Relaxed crystal structures

Ti8BC7 (Fm-3m), relaxed in r2SCAN:
{"group": "Fm-3m", "cell": {"a": 8.699}, "sites": [["B", "4a", 0, 0, 0], ["C", "4b", 0.5, 0.5, 0.5], ["C", "24d", 0, 0.25, 0.25], ["Ti", "24e", 0.2533, 0, 0], ["Ti", "8c", 0.25, 0.25, 0.25]]}

Ti8BN7 (Fm-3m), relaxed in r2SCAN:
{"group": "Fm-3m", "cell": {"a": 8.524}, "sites": [["B", "4a", 0, 0, 0], ["N", "4b", 0.5, 0.5, 0.5], ["N", "24d", 0, 0.25, 0.25], ["Ti", "24e", 0.2503, 0, 0], ["Ti", "8c", 0.25, 0.25, 0.25]]}

TiP (Fm-3m), relaxed in r2SCAN:
{"group": "Fm-3m", "cell": {"a": 4.983}, "sites": [["Ti", "4a", 0, 0, 0], ["P", "4b", 0.5, 0.5, 0.5]]}

TiS (Fm-3m), relaxed in r2SCAN:
{"group": "Fm-3m", "cell": {"a": 5.05}, "sites": [["Ti", "4a", 0, 0, 0], ["S", "4b", 0.5, 0.5, 0.5]]}
